Relaxed structures from a DFT study of NH2 adsorbed on 4H-SiC(0001), with one OH on each top Si atom

They can include metastable forms and reference structures, such as a clean host or a free molecule. Learned potentials proposed many of the starting structures, and made any amorphous part.

A slab (C48H26NO12Si48, net moment 1 μB), relaxed in r2SCAN+rVV10 with the first 36 atoms held:
135
Lattice="10.6518 0 0 -5.3259 9.2248 0 0 0 28" pbc="T T F"
H 0 0 5
H 5.326 0 5
H 2.663 1.538 5
H 7.989 1.538 5
H 0 3.075 5
H 5.326 3.075 5
H -2.663 4.613 5
H 2.663 4.613 5
H 0 6.15 5
H 5.326 6.15 5
H -2.663 7.688 5
H 2.663 7.688 5
C 0 0 6.098
C 5.326 0 6.098
C 2.663 1.537 6.098
C 7.989 1.537 6.098
C 0 3.075 6.098
C 5.326 3.075 6.098
C -2.663 4.612 6.098
C 2.663 4.612 6.098
C 0 6.15 6.098
C 5.326 6.15 6.098
C -2.663 7.687 6.098
C 2.663 7.687 6.098
Si 3.551 0 6.729
Si 8.877 0 6.729
Si 0.888 1.537 6.729
Si 6.213 1.537 6.729
Si -1.775 3.075 6.729
Si 3.551 3.075 6.729
Si 0.888 4.612 6.729
Si 6.213 4.612 6.729
Si -1.775 6.15 6.729
Si 3.551 6.15 6.729
Si -4.438 7.687 6.729
Si 0.888 7.687 6.729
C 8.876 0.002 8.614
C 0.886 1.542 8.618
C 6.213 1.538 8.617
C -1.777 3.076 8.616
C 3.551 3.074 8.614
C 0.886 4.614 8.616
C 6.215 4.613 8.62
C -1.778 6.15 8.617
C 3.551 6.151 8.611
C -4.44 7.69 8.617
C 0.885 7.686 8.616
C -1.776 9.223 8.614
Si -0.001 0.006 9.25
Si 5.324 0 9.247
Si 2.663 1.536 9.246
Si 7.989 1.539 9.249
Si 5.324 3.075 9.25
Si 2.663 4.613 9.241
Si 5.325 6.152 9.247
Si -2.666 7.688 9.249
Si 2.662 7.688 9.242
Si -0.005 3.081 9.254
Si -2.66 4.613 9.257
Si -0.005 6.149 9.252
C 0 0.008 11.131
C 2.666 1.53 11.125
C 7.992 1.536 11.129
C -0.004 3.084 11.136
C 5.325 3.073 11.133
C -2.656 4.609 11.144
C 2.666 4.609 11.113
C -0.005 6.148 11.134
C 5.326 6.151 11.127
C -2.666 7.685 11.13
C 2.665 7.685 11.116
C 0 9.223 11.127
Si 1.772 -0.001 11.777
Si 4.436 1.534 11.774
Si -0.887 1.551 11.786
Si 1.773 3.075 11.758
Si 7.101 3.071 11.774
Si -0.884 4.62 11.819
Si 4.434 4.617 11.768
Si 1.773 6.147 11.757
Si 7.098 6.147 11.774
Si -0.893 7.687 11.777
Si 4.436 7.695 11.762
Si 1.776 9.221 11.762
C 1.79 3.064 13.61
C 1.789 6.132 13.617
C 4.449 7.697 13.64
C 1.785 9.202 13.64
C 4.448 1.525 13.667
C -0.88 1.554 13.674
C 7.107 3.053 13.658
C -0.876 4.626 13.736
C 4.449 4.614 13.66
C 7.104 6.136 13.655
C -0.892 7.689 13.653
C -3.547 9.217 13.665
Si 0.012 0.006 14.293
Si 2.677 1.533 14.287
Si 8.008 1.502 14.283
Si 5.341 3.06 14.273
Si 2.673 4.586 14.261
Si 7.993 4.588 14.308
Si 5.341 6.156 14.278
Si 2.686 7.647 14.261
Si -2.647 7.665 14.3
Si 0.018 9.202 14.288
Si 0.059 3.065 14.385
Si 0.05 6.175 14.373
O 0.034 0.015 15.929
O 8.059 1.403 15.926
O 2.727 1.61 15.919
O 5.457 3.061 15.915
O 2.676 4.527 15.9
O 7.883 4.524 15.946
O 5.398 6.24 15.919
O 0.219 6.424 15.941
O 2.748 7.529 15.901
O -2.613 7.622 15.929
O 0.072 9.2 15.927
O 0.283 3.041 15.96
H 1.86 4.064 16.192
H 7.065 4.091 16.249
H 1.941 7.052 16.208
H 9.94 0.492 16.324
H 7.271 0.987 16.31
H 1.852 1.854 16.278
H 4.581 6.599 16.303
H -3.459 7.388 16.336
H -0.038 8.283 16.26
H 4.614 2.947 16.379
H -0.34 3.894 17.092
H -0.3 5.563 17.055
N -0.647 4.742 17.68
H -1.661 4.769 17.688
H -0.252 4.75 18.61

A slab (C48H26NO12Si48, net moment 1 μB), relaxed in r2SCAN+rVV10 with the first 36 atoms held:
135
Lattice="10.6518 0 0 -5.3259 9.2248 0 0 0 28" pbc="T T F"
H 0 0 5
H 5.326 0 5
H 2.663 1.538 5
H 7.989 1.538 5
H 0 3.075 5
H 5.326 3.075 5
H -2.663 4.613 5
H 2.663 4.613 5
H 0 6.15 5
H 5.326 6.15 5
H -2.663 7.688 5
H 2.663 7.688 5
C 0 0 6.098
C 5.326 0 6.098
C 2.663 1.537 6.098
C 7.989 1.537 6.098
C 0 3.075 6.098
C 5.326 3.075 6.098
C -2.663 4.612 6.098
C 2.663 4.612 6.098
C 0 6.15 6.098
C 5.326 6.15 6.098
C -2.663 7.687 6.098
C 2.663 7.687 6.098
Si 3.551 0 6.729
Si 8.877 0 6.729
Si 0.888 1.537 6.729
Si 6.213 1.537 6.729
Si -1.775 3.075 6.729
Si 3.551 3.075 6.729
Si 0.888 4.612 6.729
Si 6.213 4.612 6.729
Si -1.775 6.15 6.729
Si 3.551 6.15 6.729
Si -4.438 7.687 6.729
Si 0.888 7.687 6.729
C 3.552 0 8.617
C 8.876 0.002 8.618
C 0.888 1.536 8.616
C 6.214 1.536 8.617
C -1.776 3.076 8.617
C 3.552 3.076 8.617
C 0.888 4.611 8.615
C 6.213 4.611 8.618
C -1.776 6.149 8.618
C 3.551 6.152 8.617
C -4.438 7.686 8.615
C 0.888 7.686 8.617
Si 2.664 1.539 9.244
Si 7.988 1.54 9.249
Si 0 3.074 9.244
Si 5.327 3.073 9.248
Si 2.663 4.615 9.244
Si 7.988 4.612 9.249
Si 0 6.147 9.245
Si 5.326 6.149 9.245
Si -2.663 7.688 9.245
Si 2.663 7.69 9.248
Si -5.325 9.223 9.244
Si 0.001 9.223 9.248
C 2.664 1.542 11.126
C 7.988 1.542 11.134
C 0.001 3.072 11.124
C 5.328 3.07 11.134
C 2.663 4.618 11.125
C 7.987 4.613 11.135
C -0.001 6.144 11.128
C 5.327 6.147 11.128
C -2.662 7.69 11.128
C 2.662 7.694 11.132
C 0.002 9.22 11.132
C 5.327 9.219 11.126
Si 1.776 0.006 11.759
Si 7.102 0.009 11.774
Si -0.885 1.532 11.76
Si 4.438 1.531 11.764
Si 1.776 3.082 11.758
Si 7.101 3.077 11.78
Si -0.888 4.605 11.764
Si 4.438 4.609 11.759
Si -3.551 6.155 11.764
Si 1.775 6.156 11.761
Si -0.887 7.68 11.762
Si 4.438 7.682 11.764
C 1.783 0.015 13.649
C -0.875 1.522 13.64
C 1.784 3.092 13.647
C 4.442 4.602 13.645
C 7.107 0.019 13.672
C 4.442 1.52 13.656
C 7.105 3.085 13.686
C -0.883 4.593 13.656
C -3.545 6.165 13.656
C 1.779 6.166 13.652
C -0.882 7.668 13.652
C 4.442 7.673 13.658
Si 2.672 1.556 14.257
Si 8.018 1.552 14.296
Si 0.016 3.052 14.257
Si 5.326 3.061 14.268
Si -2.651 4.63 14.274
Si 2.675 4.633 14.256
Si 0.011 6.127 14.26
Si 5.337 6.132 14.262
Si -2.651 7.705 14.258
Si 2.674 7.703 14.269
Si -5.311 9.209 14.258
Si 0.008 9.204 14.265
O 2.754 1.643 15.911
O 8.274 1.58 15.909
O 0.116 2.968 15.906
O 5.301 3.027 15.918
O -2.545 4.727 15.922
O 2.766 4.704 15.907
O 0.108 6.049 15.912
O 5.44 6.049 15.911
O -2.55 7.79 15.91
O 2.766 7.753 15.919
O -5.178 9.127 15.905
O 0.061 9.1 15.92
H 4.449 2.689 16.244
H 1.94 2.012 16.294
H -0.677 2.545 16.282
H 1.966 5.082 16.306
H 7.31 5.112 16.32
H -0.683 5.651 16.31
H 4.641 5.676 16.314
H 1.953 8.082 16.331
H -3.348 8.174 16.308
H -0.739 8.667 16.266
H 4.654 8.842 16.335
H 7.589 1.7 16.628
H 5.721 1.23 17.866
N 6.535 1.846 17.912
H 6.223 2.704 18.369

A slab (C48H26NO12Si48, net moment 1 μB), relaxed in r2SCAN+rVV10 with the first 36 atoms held:
135
Lattice="10.6518 0 0 -5.3259 9.2248 0 0 0 28" pbc="T T F"
H 0 0 5
H 5.326 0 5
H 2.663 1.538 5
H 7.989 1.538 5
H 0 3.075 5
H 5.326 3.075 5
H -2.663 4.613 5
H 2.663 4.613 5
H 0 6.15 5
H 5.326 6.15 5
H -2.663 7.688 5
H 2.663 7.688 5
C 0 0 6.098
C 5.326 0 6.098
C 2.663 1.537 6.098
C 7.989 1.537 6.098
C 0 3.075 6.098
C 5.326 3.075 6.098
C -2.663 4.612 6.098
C 2.663 4.612 6.098
C 0 6.15 6.098
C 5.326 6.15 6.098
C -2.663 7.687 6.098
C 2.663 7.687 6.098
Si 3.551 0 6.729
Si 8.877 0 6.729
Si 0.888 1.537 6.729
Si 6.213 1.537 6.729
Si -1.775 3.075 6.729
Si 3.551 3.075 6.729
Si 0.888 4.612 6.729
Si 6.213 4.612 6.729
Si -1.775 6.15 6.729
Si 3.551 6.15 6.729
Si -4.438 7.687 6.729
Si 0.888 7.687 6.729
C 3.549 0.002 8.616
C 8.878 0 8.62
C 0.885 1.537 8.617
C 6.214 1.538 8.611
C -1.777 3.078 8.617
C 3.548 3.074 8.616
C 0.887 4.611 8.614
C 6.213 4.614 8.614
C -1.777 6.155 8.618
C 3.55 6.15 8.617
C -4.44 7.689 8.616
C 0.888 7.686 8.614
Si 5.327 0.001 9.241
Si 7.988 1.54 9.246
Si -0.003 3.075 9.249
Si 5.325 3.076 9.242
Si -2.664 4.619 9.249
Si 2.661 4.613 9.247
Si 0 6.148 9.246
Si 5.326 6.152 9.249
Si 2.662 7.688 9.249
Si 0.003 0 9.257
Si 2.658 1.536 9.252
Si -2.668 7.694 9.254
C 2.659 1.536 11.134
C 7.989 1.539 11.127
C -0.003 3.072 11.13
C 5.328 3.073 11.116
C -2.663 4.621 11.131
C 2.663 4.611 11.127
C 0.003 6.143 11.125
C 5.329 6.149 11.13
C -2.667 7.697 11.136
C 2.663 7.686 11.133
C -5.319 9.222 11.145
C 0.004 9.222 11.113
Si 1.779 0.008 11.819
Si 7.098 0.005 11.768
Si 4.436 1.535 11.756
Si 9.762 1.535 11.774
Si 1.771 3.075 11.777
Si 7.099 3.083 11.761
Si -0.891 4.612 11.777
Si 4.439 4.609 11.762
Si 1.773 6.147 11.774
Si -3.55 6.164 11.786
Si -0.89 7.688 11.758
Si 4.438 7.684 11.774
C 4.452 1.52 13.616
C 7.112 3.084 13.64
C 4.448 4.59 13.64
C -0.873 7.676 13.61
C 1.787 0.014 13.736
C 7.112 0.002 13.66
C 9.767 1.524 13.655
C 1.771 3.077 13.653
C -0.884 4.605 13.665
C 1.784 6.138 13.667
C -3.543 6.167 13.674
C 4.444 7.666 13.658
Si 8.004 1.543 14.279
Si 5.349 3.035 14.261
Si 0.016 3.052 14.299
Si -2.651 4.618 14.292
Si 2.68 4.59 14.288
Si 0.014 6.145 14.287
Si 5.345 6.114 14.283
Si 2.678 7.673 14.273
Si 0.01 9.199 14.261
Si 5.33 9.2 14.308
Si 2.713 1.562 14.373
Si -2.605 7.678 14.385
O 8.06 1.627 15.919
O 2.882 1.813 15.94
O 5.411 2.917 15.901
O 0.053 3.012 15.929
O -2.629 4.627 15.929
O 2.735 4.589 15.926
O 5.396 6.017 15.926
O 0.062 6.224 15.918
O 2.794 7.675 15.916
O 0.014 9.141 15.9
O 5.221 9.139 15.946
O -2.38 7.655 15.96
H 4.604 2.44 16.207
H -0.803 8.679 16.193
H 7.242 1.987 16.303
H -0.794 2.784 16.338
H 2.625 3.673 16.26
H 7.28 5.107 16.324
H 4.608 5.6 16.311
H -0.813 6.47 16.276
H 4.405 8.704 16.25
H 1.951 7.568 16.38
H 2.365 0.954 17.054
H -3 8.511 17.092
N 2.018 0.133 17.679
H 1.004 0.16 17.682
H 2.408 0.142 18.612

A slab (C48H26NO12Si48, net moment 1 μB), relaxed in r2SCAN+rVV10 with the first 36 atoms held:
135
Lattice="10.6518 0 0 -5.3259 9.2248 0 0 0 28" pbc="T T F"
H 0 0 5
H 5.326 0 5
H 2.663 1.538 5
H 7.989 1.538 5
H 0 3.075 5
H 5.326 3.075 5
H -2.663 4.613 5
H 2.663 4.613 5
H 0 6.15 5
H 5.326 6.15 5
H -2.663 7.688 5
H 2.663 7.688 5
C 0 0 6.098
C 5.326 0 6.098
C 2.663 1.537 6.098
C 7.989 1.537 6.098
C 0 3.075 6.098
C 5.326 3.075 6.098
C -2.663 4.612 6.098
C 2.663 4.612 6.098
C 0 6.15 6.098
C 5.326 6.15 6.098
C -2.663 7.687 6.098
C 2.663 7.687 6.098
Si 3.551 0 6.729
Si 8.877 0 6.729
Si 0.888 1.537 6.729
Si 6.213 1.537 6.729
Si -1.775 3.075 6.729
Si 3.551 3.075 6.729
Si 0.888 4.612 6.729
Si 6.213 4.612 6.729
Si -1.775 6.15 6.729
Si 3.551 6.15 6.729
Si -4.438 7.687 6.729
Si 0.888 7.687 6.729
C 3.55 0.001 8.617
C 8.875 0.005 8.618
C 0.888 1.536 8.614
C 6.212 1.539 8.616
C -1.777 3.077 8.616
C 3.552 3.076 8.62
C 0.888 4.614 8.611
C 6.211 4.613 8.617
C -1.778 6.149 8.616
C 3.549 6.153 8.617
C 0.888 7.69 8.614
C 6.213 7.686 8.614
Si 5.326 0.002 9.249
Si 2.662 1.538 9.249
Si 0.001 3.076 9.241
Si 2.662 4.615 9.246
Si -0.001 6.151 9.242
Si 5.323 6.151 9.249
Si -2.665 7.688 9.248
Si 2.662 7.694 9.25
Si -5.326 9.224 9.246
Si 7.984 1.544 9.254
Si 5.329 3.076 9.257
Si 7.984 4.612 9.252
C 5.329 -0.001 11.13
C 2.663 1.537 11.133
C 7.985 1.547 11.136
C 0.004 3.073 11.113
C 5.333 3.072 11.145
C 2.664 4.614 11.126
C 7.985 4.611 11.134
C 0.002 6.148 11.116
C 5.323 6.148 11.13
C -2.663 7.686 11.127
C 2.663 7.696 11.131
C -5.323 9.219 11.125
Si 7.102 0.015 11.786
Si 4.438 1.534 11.774
Si 9.762 1.538 11.758
Si 1.772 3.08 11.768
Si 7.105 3.084 11.819
Si -0.89 4.61 11.757
Si 4.436 4.611 11.774
Si 1.774 6.159 11.761
Si 7.097 6.151 11.777
Si -0.887 7.684 11.762
Si 4.435 7.688 11.777
Si -3.553 9.223 11.774
C -0.873 1.527 13.61
C -0.874 4.596 13.616
C 1.786 6.16 13.64
C -0.878 7.666 13.64
C 7.109 0.018 13.674
C 4.444 1.517 13.658
C 1.786 3.078 13.659
C 7.113 3.09 13.736
C 4.442 4.6 13.656
C 7.097 6.153 13.653
C 4.442 7.681 13.665
C -3.541 9.214 13.667
Si 2.678 1.525 14.273
Si 0.01 3.05 14.26
Si 5.331 3.051 14.308
Si 2.678 4.619 14.278
Si 0.023 6.111 14.261
Si 5.342 6.128 14.3
Si -2.645 7.665 14.288
Si 2.675 7.694 14.292
Si -5.312 9.221 14.287
Si 0.019 9.19 14.284
Si 8.048 1.528 14.385
Si -2.613 4.638 14.373
O 0.061 0.073 15.919
O 2.794 1.531 15.916
O 0.015 2.99 15.9
O 5.223 2.989 15.946
O 2.733 4.704 15.919
O -2.444 4.887 15.941
O 0.085 5.992 15.901
O 5.379 6.091 15.929
O -2.59 7.665 15.927
O 2.697 7.703 15.929
O 0.07 9.093 15.927
O 8.273 1.504 15.96
H -0.8 2.526 16.192
H 4.404 2.559 16.25
H -0.723 5.517 16.208
H 9.836 0.319 16.275
H 1.915 5.062 16.302
H 4.531 5.871 16.34
H -2.703 6.75 16.262
H 1.954 8.184 16.324
H -0.718 8.675 16.311
H 1.95 1.438 16.38
H 7.65 2.358 17.093
H 7.691 4.027 17.053
H 6.33 3.234 17.688
N 7.344 3.206 17.68
H 7.739 3.214 18.61

A slab (C48H26NO12Si48, net moment 1 μB), relaxed in r2SCAN+rVV10 with the first 36 atoms held:
135
Lattice="10.6518 0 0 -5.3259 9.2248 0 0 0 28" pbc="T T F"
H 0 0 5
H 5.326 0 5
H 2.663 1.538 5
H 7.989 1.538 5
H 0 3.075 5
H 5.326 3.075 5
H -2.663 4.613 5
H 2.663 4.613 5
H 0 6.15 5
H 5.326 6.15 5
H -2.663 7.688 5
H 2.663 7.688 5
C 0 0 6.098
C 5.326 0 6.098
C 2.663 1.537 6.098
C 7.989 1.537 6.098
C 0 3.075 6.098
C 5.326 3.075 6.098
C -2.663 4.612 6.098
C 2.663 4.612 6.098
C 0 6.15 6.098
C 5.326 6.15 6.098
C -2.663 7.687 6.098
C 2.663 7.687 6.098
Si 3.551 0 6.729
Si 8.877 0 6.729
Si 0.888 1.537 6.729
Si 6.213 1.537 6.729
Si -1.775 3.075 6.729
Si 3.551 3.075 6.729
Si 0.888 4.612 6.729
Si 6.213 4.612 6.729
Si -1.775 6.15 6.729
Si 3.551 6.15 6.729
Si -4.438 7.687 6.729
Si 0.888 7.687 6.729
C 3.55 0.001 8.617
C 8.878 0.001 8.617
C 0.888 1.536 8.618
C 6.214 1.536 8.615
C -1.775 3.077 8.617
C 3.55 3.074 8.618
C 0.888 4.611 8.615
C 6.213 4.611 8.617
C -1.776 6.152 8.618
C 3.552 6.15 8.617
C -4.438 7.686 8.617
C 0.888 7.686 8.616
Si 2.662 1.537 9.249
Si 7.989 1.54 9.243
Si 0 3.074 9.245
Si 5.326 3.072 9.245
Si -2.663 4.615 9.247
Si 2.663 4.613 9.245
Si 0 6.148 9.244
Si 5.327 6.148 9.247
Si -2.664 7.689 9.249
Si 2.664 7.689 9.244
Si -5.324 9.223 9.248
Si 0 9.224 9.244
C 2.661 1.538 11.135
C 7.989 1.543 11.124
C 0.001 3.072 11.128
C 5.325 3.069 11.128
C -2.664 4.619 11.132
C 2.664 4.615 11.127
C 0.001 6.144 11.126
C 5.328 6.145 11.132
C -2.664 7.692 11.134
C 2.664 7.691 11.126
C -5.324 9.22 11.134
C 0.001 9.222 11.124
Si 1.775 0.002 11.78
Si 7.102 0.007 11.757
Si 4.438 1.53 11.764
Si 9.764 1.534 11.759
Si 1.775 3.08 11.764
Si 7.101 3.081 11.761
Si -0.888 4.607 11.764
Si 4.439 4.605 11.762
Si -3.55 6.159 11.774
Si 1.776 6.155 11.759
Si -0.885 7.681 11.759
Si 4.438 7.68 11.764
C 7.11 0.018 13.647
C 9.768 1.527 13.645
C 1.783 6.164 13.649
C -0.875 7.671 13.64
C 1.779 0.01 13.686
C 4.443 1.518 13.656
C 1.781 3.09 13.656
C 7.105 3.091 13.652
C -0.884 4.598 13.658
C 4.444 4.593 13.652
C -3.545 6.169 13.672
C 4.442 7.669 13.656
Si 2.675 1.555 14.274
Si 8.001 1.558 14.256
Si 0.011 3.057 14.262
Si 5.337 3.052 14.26
Si -2.652 4.628 14.269
Si 2.675 4.63 14.258
Si 0.015 6.134 14.258
Si 5.334 6.129 14.265
Si -2.633 7.701 14.296
Si 2.672 7.706 14.257
Si 0.016 9.202 14.257
Si 5.326 9.211 14.268
O 8.092 1.629 15.907
O 2.78 1.652 15.922
O 0.115 2.974 15.911
O 5.434 2.974 15.912
O -2.56 4.678 15.92
O 2.777 4.715 15.91
O 5.386 6.025 15.92
O 0.148 6.053 15.905
O -2.377 7.73 15.908
O 2.754 7.793 15.911
O 0.117 9.118 15.906
O 5.3 9.177 15.918
H 4.447 8.841 16.244
H 1.983 2.036 16.32
H 7.292 2.006 16.306
H -0.685 2.601 16.314
H 4.643 2.576 16.31
H 7.279 5.006 16.332
H 1.978 5.099 16.308
H 4.586 5.591 16.265
H -0.672 5.768 16.335
H 1.94 8.161 16.294
H -0.676 8.694 16.281
H -3.062 7.849 16.627
H 5.721 7.372 17.847
N -4.119 7.989 17.904
H -4.432 8.845 18.364
